Relaxed structures from a DFT study of these cases:
- bulk tetragonal (P4mm) BaTiO3; stress-free
- bulk cubic perovskite SrRuO3; stress-free
- a shorted capacitor of tetragonal (P4mm) BaTiO3 (001) between RuO2-ended SrRuO3(001) electrodes; 21 cation planes thick, ending in BaO, cubic perovskite SrRuO3 strained to fit the film, abrupt single-domain model

They can include metastable forms, forms that only their symmetry keeps from distorting, and reference structures, such as a clean host or a free molecule. Many lattices were held, and may come from another functional. Learned potentials proposed many of the starting structures, and made any amorphous part.

A periodic stack of film and electrode (11 Ba, 42 O, 4 Ru, 3 Sr and 10 Ti atoms), relaxed in r2SCAN+rVV10 with its third lattice vector free:
70
Lattice="3.9652 0 0 0 3.9652 0 0 0 55.9304" pbc="T T T"
Ba 0 0 0.023
O 1.983 0 1.985
O 0 1.983 1.985
Ti 1.983 1.983 2.077
Ba 0 0 4.041
O 1.983 1.983 3.957
O 1.983 0 6.012
O 0 1.983 6.012
Ti 1.983 1.983 6.11
O 1.983 1.983 7.985
Ba 0 0 8.067
O 1.983 0 10.041
O 0 1.983 10.041
Ti 1.983 1.983 10.142
O 1.983 1.983 12.017
Ba 0 0 12.096
O 1.983 0 14.07
O 0 1.983 14.07
Ti 1.983 1.983 14.17
O 1.983 1.983 16.045
Ba 0 0 16.125
O 1.983 0 18.101
O 0 1.983 18.101
Ti 1.983 1.983 18.201
O 1.983 1.983 20.076
Ba 0 0 20.155
O 1.983 0 22.129
O 0 1.983 22.129
Ti 1.983 1.983 22.229
O 1.983 1.983 24.104
Ba 0 0 24.184
O 1.983 0 26.158
O 0 1.983 26.158
Ti 1.983 1.983 26.259
O 1.983 1.983 28.133
Ba 0 0 28.213
O 1.983 0 30.19
O 0 1.983 30.19
Ti 1.983 1.983 30.29
Ba 0 0 32.246
O 1.983 1.983 32.166
O 1.983 0 34.219
O 0 1.983 34.219
Ti 1.983 1.983 34.319
O 1.983 1.983 36.196
Ba 0 0 36.278
O 1.983 0 38.246
O 0 1.983 38.246
Ti 1.983 1.983 38.334
O 1.983 1.983 40.212
Ba 0 0 40.325
O 1.983 0 42.301
O 0 1.983 42.301
Ru 1.983 1.983 42.274
O 1.983 1.983 44.235
Sr 0 0 44.25
O 1.983 0 46.174
O 0 1.983 46.174
Ru 1.983 1.983 46.181
Sr 0 0 48.109
O 1.983 1.983 48.1
O 1.983 0 50.011
O 0 1.983 50.011
Ru 1.983 1.983 50.027
O 1.983 1.983 51.945
Sr 0 0 51.985
O 1.983 0 53.852
O 0 1.983 53.852
Ru 1.983 1.983 53.941
O 1.983 1.983 55.908
